Relaxed structures: P-6m2 MoP(10-10) on I-4 ZnGa2S4(100)

10 cells of MoP(10-10) on 2 of ZnGa2S4(100), with [1-21-9] along [001]; the film is strained by +3.8% and +2.4% in the plane and −1.8% along its normal. The learned potential PET-MAD placed the film on the substrate, for up to three pairs of terminations. DFT then relaxed up to 6 Å on each side of the interface, with the rest of the substrate held and the rest of the film rigid, and the same atoms of each slab alone.

The interface (28 Ga, 50 Mo, 50 P, 56 S and 14 Zn atoms), relaxed in r2SCAN+rVV10:
198
Lattice="0 10.3367 0 -10.5575 0 0 0 0 44.8" pbc="T T F"
S -9.185 1.212 6.68
S -3.906 1.212 6.68
S -6.634 3.956 6.792
S -1.355 3.956 6.792
Ga -7.953 2.518 7.92
Ga -2.674 2.518 7.92
Zn -10.253 0.399 8.403
Zn -4.974 0.399 8.403
Ga -5.607 4.748 8.515
Ga -0.328 4.748 8.515
S -6.607 6.545 9.433
S -1.328 6.545 9.433
S -6.657 1.396 9.539
S -1.378 1.396 9.539
S -9.187 3.785 9.524
S -3.908 3.785 9.524
S -9.174 8.983 9.476
S -3.896 8.983 9.476
Ga -10.542 7.769 10.832
Ga -5.263 7.769 10.832
Ga -7.892 10.332 10.823
Ga -2.613 10.332 10.823
Zn -7.941 5.214 10.858
Zn -2.662 5.214 10.858
S -9.246 1.339 12.096
S -3.967 1.339 12.096
S -6.547 3.832 12.136
S -1.269 3.832 12.136
S -9.227 6.544 12.231
S -3.949 6.544 12.231
S -6.651 8.981 12.169
S -1.372 8.981 12.169
Zn -5.279 0 13.475
Zn 0 0 13.475
Ga -7.918 2.584 13.475
Ga -2.639 2.584 13.475
Ga -5.279 5.168 13.475
Ga 0 5.168 13.475
S -6.616 6.524 14.734
S -1.337 6.524 14.734
S -9.298 3.813 14.812
S -4.019 3.813 14.812
S -9.178 8.981 14.777
S -3.899 8.981 14.777
S -6.581 1.356 14.854
S -1.302 1.356 14.854
Ga -7.918 0 16.114
Ga -2.639 0 16.114
Zn -7.918 5.168 16.114
Zn -2.639 5.168 16.114
Ga -5.279 7.753 16.114
Ga 0 7.753 16.114
S -9.255 1.356 17.374
S -3.976 1.356 17.374
S -6.538 3.813 17.416
S -1.26 3.813 17.416
S -9.221 6.524 17.494
S -3.942 6.524 17.494
S -6.659 8.981 17.451
S -1.38 8.981 17.451
Zn -5.279 0 18.753
Zn 0 0 18.753
Ga -7.918 2.584 18.753
Ga -2.639 2.584 18.753
Ga -5.279 5.168 18.753
Ga 0 5.168 18.753
S -1.334 6.581 19.93
S -3.869 8.915 19.948
S -6.648 6.47 20.046
S -6.547 1.375 20.138
S -1.247 1.378 20.122
S -9.334 3.81 20.102
S -4.031 3.816 20.094
S -9.138 9.007 20.072
Ga -2.555 10.251 21.249
Zn -2.741 5.306 21.292
Ga -5.258 7.724 21.322
Ga -10.546 7.755 21.346
Ga -7.742 10.26 21.433
Zn -8.176 5.289 21.477
S -3.856 1.269 22.477
S -1.325 4.277 22.734
S -1.442 8.873 22.687
S -9.113 1.022 22.843
S -4.024 6.546 22.825
S -6.403 8.969 22.762
S -6.897 3.997 22.865
S -9.366 6.704 22.933
Ga -2.554 2.71 23.732
Ga -5.585 5.456 24.122
Zn -10.28 9.666 24.112
Zn -4.448 10.122 24.13
Ga -7.998 2.484 24.24
Ga -0.62 5.836 24.445
S -0.909 1.404 24.63
S -4.58 3.358 24.649
S -6.307 0.732 25.08
S -9.75 4.042 25.052
P -5.857 6.379 26.316
P -10.125 8.663 26.279
P -3.68 0.141 26.431
P -2.736 7.56 26.419
P -8.945 5.425 26.518
P -6.967 9.595 26.493
P -7.998 2.37 26.622
P -1.783 4.433 26.551
P -0.623 1.301 26.679
P -4.819 3.41 26.72
Mo -0.613 6.486 27.32
Mo -7.981 7.523 27.347
Mo -4.843 8.515 27.416
Mo -9.055 0.296 27.503
Mo -5.869 1.276 27.476
Mo -2.721 2.334 27.54
Mo -10.121 3.438 27.48
Mo -6.917 4.419 27.538
Mo -3.771 5.488 27.513
Mo -1.652 9.528 27.485
P -0.097 4.985 29.247
P -1.107 7.997 29.244
P -8.513 9.038 29.241
P -2.184 0.782 29.313
P -9.578 1.829 29.312
P -6.411 2.859 29.326
P -3.24 3.903 29.33
P -7.475 6.009 29.258
P -4.311 7.021 29.279
P -5.329 10.058 29.264
Mo -9.573 7.002 30.138
Mo -7.454 0.789 30.161
Mo -4.303 1.824 30.163
Mo -1.121 2.874 30.16
Mo -8.536 3.905 30.165
Mo -5.356 4.942 30.168
Mo -2.189 5.972 30.166
Mo -6.41 8.032 30.153
Mo -3.232 9.058 30.164
Mo -0.071 10.086 30.163
P -3.769 0.28 32.003
P -0.602 1.313 32.003
P -7.992 2.347 32.003
P -4.825 3.381 32.003
P -1.658 4.414 32.003
P -9.048 5.448 32.003
P -5.881 6.482 32.003
P -2.713 7.515 32.003
P -10.104 8.549 32.003
P -6.936 9.583 32.003
Mo -9.048 0.281 32.903
Mo -5.88 1.315 32.903
Mo -2.713 2.348 32.903
Mo -10.103 3.382 32.903
Mo -6.936 4.415 32.903
Mo -3.769 5.449 32.903
Mo -0.602 6.483 32.903
Mo -7.992 7.517 32.903
Mo -4.825 8.55 32.903
Mo -1.657 9.584 32.903
P -2.187 0.796 34.757
P -9.578 1.829 34.757
P -6.41 2.863 34.757
P -3.243 3.897 34.757
P -0.076 4.93 34.757
P -7.466 5.964 34.757
P -4.299 6.998 34.757
P -1.131 8.031 34.757
P -8.522 9.065 34.757
P -5.354 10.099 34.757
Mo -7.469 0.799 35.645
Mo -4.302 1.833 35.645
Mo -1.134 2.867 35.645
Mo -8.525 3.9 35.645
Mo -5.357 4.934 35.645
Mo -2.19 5.968 35.645
Mo -9.58 7.001 35.645
Mo -6.413 8.035 35.645
Mo -3.246 9.069 35.645
Mo -0.079 10.102 35.645
P -3.772 0.284 37.558
P -0.604 1.318 37.558
P -7.995 2.352 37.558
P -4.827 3.385 37.558
P -1.66 4.419 37.558
P -9.05 5.452 37.558
P -5.883 6.486 37.558
P -2.716 7.52 37.558
P -10.106 8.553 37.558
P -6.939 9.587 37.558
Mo -9.05 0.286 38.156
Mo -5.883 1.32 38.156
Mo -2.716 2.354 38.156
Mo -10.106 3.387 38.156
Mo -6.939 4.421 38.156
Mo -3.772 5.455 38.156
Mo -0.605 6.488 38.156
Mo -7.995 7.522 38.156
Mo -4.827 8.556 38.156
Mo -1.66 9.589 38.156

The strained slab of P-6m2 MoP(10-10) alone (50 Mo and 50 P atoms), relaxed in r2SCAN+rVV10:
100
Lattice="0 10.3367 0 -10.5575 0 0 0 0 25.6" pbc="T T F"
P -3.768 0.275 7.028
P -0.601 1.309 7.032
P -7.99 2.339 7.029
P -4.826 3.38 7.029
P -1.657 4.41 7.033
P -9.047 5.444 7.028
P -5.879 6.477 7.032
P -2.711 7.507 7.029
P -10.105 8.548 7.029
P -6.936 9.579 7.032
Mo -9.047 0.275 7.995
Mo -5.879 1.309 7.994
Mo -2.716 2.341 7.993
Mo -10.099 3.378 7.993
Mo -6.937 4.41 7.994
Mo -3.768 5.444 7.995
Mo -0.6 6.477 7.994
Mo -7.995 7.51 7.993
Mo -4.82 8.546 7.992
Mo -1.658 9.578 7.994
P -2.186 0.793 9.793
P -9.575 1.827 9.794
P -6.408 2.86 9.793
P -3.241 3.892 9.794
P -0.072 4.925 9.794
P -7.465 5.962 9.793
P -4.296 6.995 9.794
P -1.129 8.028 9.793
P -8.519 9.06 9.794
P -5.351 10.094 9.794
Mo -7.463 0.792 10.676
Mo -4.297 1.826 10.677
Mo -1.129 2.859 10.677
Mo -8.518 3.893 10.677
Mo -5.353 4.927 10.676
Mo -2.184 5.96 10.676
Mo -9.576 6.994 10.677
Mo -6.408 8.028 10.677
Mo -3.24 9.061 10.677
Mo -0.074 10.095 10.676
P -3.768 0.275 12.515
P -0.601 1.309 12.515
P -7.991 2.342 12.515
P -4.824 3.376 12.515
P -1.657 4.41 12.515
P -9.047 5.444 12.515
P -5.88 6.477 12.515
P -2.712 7.511 12.515
P -10.103 8.544 12.515
P -6.936 9.578 12.515
Mo -9.047 0.276 13.415
Mo -5.88 1.31 13.415
Mo -2.712 2.344 13.415
Mo -10.102 3.377 13.415
Mo -6.935 4.411 13.415
Mo -3.768 5.445 13.415
Mo -0.601 6.478 13.415
Mo -7.991 7.512 13.415
Mo -4.824 8.546 13.415
Mo -1.656 9.579 13.415
P -2.186 0.791 15.269
P -9.577 1.825 15.269
P -6.409 2.858 15.269
P -3.242 3.892 15.269
P -0.075 4.926 15.269
P -7.465 5.96 15.269
P -4.298 6.993 15.269
P -1.131 8.027 15.269
P -8.521 9.06 15.269
P -5.354 10.094 15.269
Mo -7.468 0.795 16.157
Mo -4.301 1.829 16.157
Mo -1.133 2.862 16.157
Mo -8.524 3.896 16.157
Mo -5.356 4.929 16.157
Mo -2.189 5.963 16.157
Mo -9.579 6.997 16.157
Mo -6.412 8.03 16.157
Mo -3.245 9.064 16.157
Mo -0.078 10.098 16.157
P -3.771 0.28 18.07
P -0.603 1.313 18.07
P -7.994 2.347 18.07
P -4.826 3.381 18.07
P -1.659 4.414 18.07
P -9.049 5.448 18.07
P -5.882 6.482 18.07
P -2.715 7.515 18.07
P -10.105 8.549 18.07
P -6.938 9.583 18.07
Mo -9.05 0.282 18.668
Mo -5.882 1.315 18.668
Mo -2.715 2.349 18.668
Mo -10.105 3.383 18.668
Mo -6.938 4.417 18.668
Mo -3.771 5.45 18.668
Mo -0.604 6.484 18.668
Mo -7.994 7.518 18.668
Mo -4.827 8.551 18.668
Mo -1.659 9.585 18.668
